Relaxed structures: F-43m ZnS(110) on R-3c Cr2O3(01-12)

4 cells of ZnS(110) on 3 of Cr2O3(01-12), with [001] along [01-1-1]; the film is strained by −0.1% and −2.4% in the plane and +0.8% along its normal. The learned potential PET-MAD placed the film on the substrate, for up to three pairs of terminations. DFT then relaxed up to 6 Å on each side of the interface, with the rest of the substrate held and the rest of the film rigid, and the same atoms of each slab alone.

The interface (60 Cr, 90 O, 40 S and 40 Zn atoms), relaxed in r2SCAN+rVV10:
230
Lattice="0 5.364 0 -14.8291 0 0 0 0 50.4" pbc="T T F"
O -13.098 1.158 7.087
O -8.155 1.158 7.087
O -3.212 1.158 7.087
O -14.084 3.84 7.087
O -9.141 3.84 7.087
O -4.198 3.84 7.087
Cr -14.672 0.255 7.505
Cr -9.729 0.255 7.505
Cr -4.786 0.255 7.505
Cr -12.511 2.937 7.506
Cr -7.567 2.937 7.506
Cr -2.624 2.937 7.506
O -10.845 1.758 8.063
O -5.902 1.758 8.063
O -0.959 1.758 8.063
O -11.395 4.441 8.063
O -6.452 4.441 8.063
O -1.509 4.441 8.063
Cr -12.323 0.574 8.877
Cr -7.38 0.574 8.877
Cr -2.437 0.574 8.877
Cr -9.918 3.255 8.876
Cr -4.975 3.255 8.876
Cr -0.032 3.255 8.876
O -13.127 2.498 9.319
O -8.184 2.498 9.319
O -3.241 2.498 9.319
O -14.056 5.18 9.319
O -9.113 5.18 9.319
O -4.17 5.18 9.319
O -11.594 0.728 10.657
O -6.651 0.728 10.657
O -1.708 0.728 10.657
O -10.648 3.41 10.656
O -5.705 3.41 10.656
O -0.762 3.41 10.656
Cr -12.359 2.636 11.052
Cr -7.416 2.636 11.052
Cr -2.473 2.636 11.052
Cr -14.827 5.317 11.051
Cr -9.884 5.317 11.051
Cr -4.941 5.317 11.051
O -13.878 1.416 11.809
O -8.935 1.416 11.809
O -3.992 1.416 11.809
O -13.309 4.098 11.809
O -8.366 4.098 11.809
O -3.422 4.098 11.809
Cr -12.358 0.296 12.513
Cr -7.415 0.296 12.513
Cr -2.471 0.296 12.513
Cr -9.886 2.978 12.513
Cr -4.943 2.978 12.513
Cr 0 2.978 12.513
O -11.597 2.116 12.925
O -6.654 2.116 12.925
O -1.711 2.116 12.925
O -10.646 4.798 12.925
O -5.703 4.798 12.925
O -0.76 4.798 12.925
O -13.118 0.311 14.319
O -8.175 0.311 14.319
O -3.232 0.311 14.319
O -14.069 2.993 14.319
O -9.126 2.993 14.319
O -4.183 2.993 14.319
Cr -12.358 2.131 14.73
Cr -7.415 2.131 14.73
Cr -2.471 2.131 14.73
Cr -9.886 4.813 14.73
Cr -4.943 4.813 14.73
Cr 0 4.813 14.73
O -10.837 1.011 15.434
O -5.894 1.011 15.434
O -0.951 1.011 15.434
O -11.407 3.693 15.434
O -6.463 3.693 15.434
O -1.52 3.693 15.434
Cr -9.886 2.573 16.138
Cr -4.943 2.573 16.138
Cr 0 2.573 16.138
Cr -12.358 5.255 16.138
Cr -7.415 5.255 16.138
Cr -2.471 5.255 16.138
O -13.118 1.712 16.549
O -8.175 1.712 16.549
O -3.232 1.712 16.549
O -14.069 4.394 16.549
O -9.126 4.394 16.549
O -4.183 4.394 16.549
O -10.646 2.588 17.944
O -5.703 2.588 17.944
O -0.76 2.588 17.944
O -11.597 5.27 17.944
O -6.654 5.27 17.944
O -1.711 5.27 17.944
Cr -12.358 1.727 18.355
Cr -7.415 1.727 18.355
Cr -2.471 1.727 18.355
Cr -9.886 4.409 18.355
Cr -4.943 4.409 18.355
Cr 0 4.409 18.355
O -13.307 3.29 19.049
O -13.877 0.608 19.052
O -8.931 0.606 19.06
O -3.99 0.607 19.059
O -8.364 3.292 19.055
O -3.421 3.29 19.06
Cr -9.887 2.171 19.74
Cr -0.008 2.17 19.733
Cr -12.349 4.853 19.748
Cr -4.955 2.171 19.753
Cr -7.397 4.853 19.771
Cr -2.468 4.853 19.76
O -10.65 3.991 20.147
O -11.589 1.302 20.182
O -6.641 1.304 20.184
O -1.707 1.308 20.167
O -5.699 3.989 20.18
O -0.759 3.99 20.154
O -14.029 2.177 21.507
O -9.085 2.19 21.514
O -4.166 2.162 21.54
O -13.078 4.868 21.561
O -8.13 4.865 21.586
O -3.2 4.871 21.59
Cr -12.332 1.308 22
Cr -7.369 1.319 22.04
Cr -2.436 1.317 21.992
Cr -14.786 4.012 21.96
Cr -9.878 4.025 21.963
Cr -4.931 4.011 22.035
O -0.901 0.217 22.642
O -10.83 0.211 22.713
O -11.401 2.881 22.667
O -1.474 2.885 22.66
O -5.881 0.196 22.807
O -6.422 2.883 22.802
Cr -14.741 1.8 23.235
Cr -9.795 1.804 23.237
Cr -4.803 1.78 23.307
Cr -12.377 4.421 23.371
Cr -2.409 4.445 23.357
Cr -7.532 4.464 23.454
O -14.005 3.519 23.677
O -4.031 3.496 23.663
O -9.173 3.555 23.681
O -13.182 0.864 23.831
O -8.219 0.909 23.757
O -3.142 0.903 23.83
S -0.962 4.739 25.677
Zn -13.706 0.453 25.759
S -11.812 4.473 25.79
Zn -2.811 0.725 25.882
S -7.99 4.516 26.011
S -4.605 4.724 26.052
Zn -9.92 0.225 26.248
Zn -6.357 0.492 26.659
S -13.833 1.932 27.628
Zn -0.811 3.471 27.619
S -10.063 1.91 27.798
S -2.632 2.064 27.766
Zn -11.97 3.245 27.755
Zn -8.226 3.281 27.926
Zn -4.412 3.487 27.907
S -6.294 2.128 28.107
Zn -13.78 0.718 29.661
Zn -2.569 0.747 29.687
S -11.94 4.629 29.666
S -0.765 4.657 29.668
Zn -6.334 0.624 29.846
Zn -10.107 0.661 29.771
S -8.234 4.688 29.767
S -4.43 4.742 29.83
S -13.747 2.004 31.65
S -10.04 2.004 31.65
S -6.333 2.004 31.65
S -2.626 2.004 31.65
Zn -11.894 3.376 31.65
Zn -8.187 3.376 31.65
Zn -4.479 3.376 31.65
Zn -0.772 3.376 31.65
Zn -13.748 0.694 33.564
Zn -10.04 0.694 33.564
Zn -6.333 0.694 33.564
Zn -2.626 0.694 33.564
S -11.894 4.686 33.564
S -8.186 4.686 33.564
S -4.479 4.686 33.564
S -0.772 4.686 33.564
S -13.747 2.004 35.478
S -10.04 2.004 35.478
S -6.333 2.004 35.478
S -2.626 2.004 35.478
Zn -11.894 3.376 35.478
Zn -8.187 3.376 35.478
Zn -4.479 3.376 35.478
Zn -0.772 3.376 35.478
Zn -13.748 0.694 37.392
Zn -10.04 0.694 37.392
Zn -6.333 0.694 37.392
Zn -2.626 0.694 37.392
S -11.894 4.686 37.392
S -8.186 4.686 37.392
S -4.479 4.686 37.392
S -0.772 4.686 37.392
S -13.746 1.982 39.328
S -10.039 1.982 39.328
S -6.332 1.982 39.328
S -2.625 1.982 39.328
Zn -11.893 3.362 39.273
Zn -8.186 3.362 39.273
Zn -4.479 3.362 39.273
Zn -0.771 3.362 39.273
S -11.894 4.687 41.187
S -8.186 4.687 41.187
S -4.479 4.687 41.187
S -0.772 4.687 41.187
Zn -13.747 0.703 41.306
Zn -10.04 0.703 41.306
Zn -6.332 0.703 41.306
Zn -2.625 0.703 41.306
Zn -11.898 2.993 42.682
Zn -8.191 2.993 42.682
Zn -4.483 2.993 42.682
Zn -0.776 2.993 42.682
S -13.751 1.903 43.27
S -10.043 1.903 43.27
S -6.336 1.903 43.27
S -2.629 1.903 43.27

The strained slab of F-43m ZnS(110) alone (40 S and 40 Zn atoms), relaxed in r2SCAN+rVV10:
80
Lattice="0 5.364 0 -14.8291 0 0 0 0 30.72" pbc="T T F"
S -11.779 4.334 6.61
S -8.072 4.333 6.611
S -4.366 4.332 6.61
S -0.658 4.332 6.611
Zn -13.634 0.061 7.197
Zn -9.926 0.06 7.198
Zn -6.22 0.06 7.196
Zn -2.513 0.059 7.197
Zn -11.775 3.133 8.575
Zn -8.068 3.132 8.576
Zn -4.361 3.132 8.576
Zn -0.653 3.132 8.576
S -13.63 1.752 8.695
S -9.923 1.753 8.695
S -6.215 1.752 8.695
S -2.508 1.753 8.695
Zn -13.628 0.427 10.607
Zn -9.921 0.427 10.607
Zn -6.214 0.427 10.607
Zn -2.507 0.427 10.607
S -11.775 4.412 10.557
S -8.068 4.412 10.557
S -4.361 4.412 10.557
S -0.654 4.412 10.557
S -13.628 1.752 12.491
S -9.921 1.752 12.491
S -6.213 1.752 12.491
S -2.506 1.752 12.491
Zn -11.774 3.123 12.491
Zn -8.067 3.123 12.491
Zn -4.36 3.123 12.491
Zn -0.653 3.123 12.491
Zn -13.628 0.441 14.405
Zn -9.921 0.441 14.405
Zn -6.213 0.441 14.405
Zn -2.506 0.441 14.405
S -11.774 4.434 14.405
S -8.067 4.434 14.405
S -4.36 4.434 14.405
S -0.652 4.434 14.405
S -13.628 1.752 16.319
S -9.921 1.752 16.319
S -6.213 1.752 16.319
S -2.506 1.752 16.319
Zn -11.774 3.123 16.319
Zn -8.067 3.123 16.319
Zn -4.36 3.123 16.319
Zn -0.653 3.123 16.319
Zn -13.628 0.441 18.233
Zn -9.921 0.441 18.233
Zn -6.213 0.441 18.233
Zn -2.506 0.441 18.233
S -11.774 4.434 18.233
S -8.067 4.434 18.233
S -4.36 4.434 18.233
S -0.652 4.434 18.233
Zn -11.774 3.11 20.114
Zn -8.066 3.11 20.114
Zn -4.359 3.11 20.114
Zn -0.652 3.11 20.114
S -13.627 1.73 20.169
S -9.92 1.73 20.169
S -6.213 1.73 20.169
S -2.505 1.73 20.169
S -11.774 4.435 22.028
S -8.067 4.435 22.028
S -4.36 4.435 22.028
S -0.652 4.435 22.028
Zn -13.627 0.451 22.147
Zn -9.92 0.451 22.147
Zn -6.213 0.451 22.147
Zn -2.506 0.451 22.147
Zn -11.778 2.741 23.523
Zn -8.071 2.741 23.523
Zn -4.364 2.741 23.523
Zn -0.656 2.741 23.523
S -13.631 1.651 24.11
S -9.924 1.651 24.11
S -6.217 1.651 24.11
S -2.509 1.651 24.11
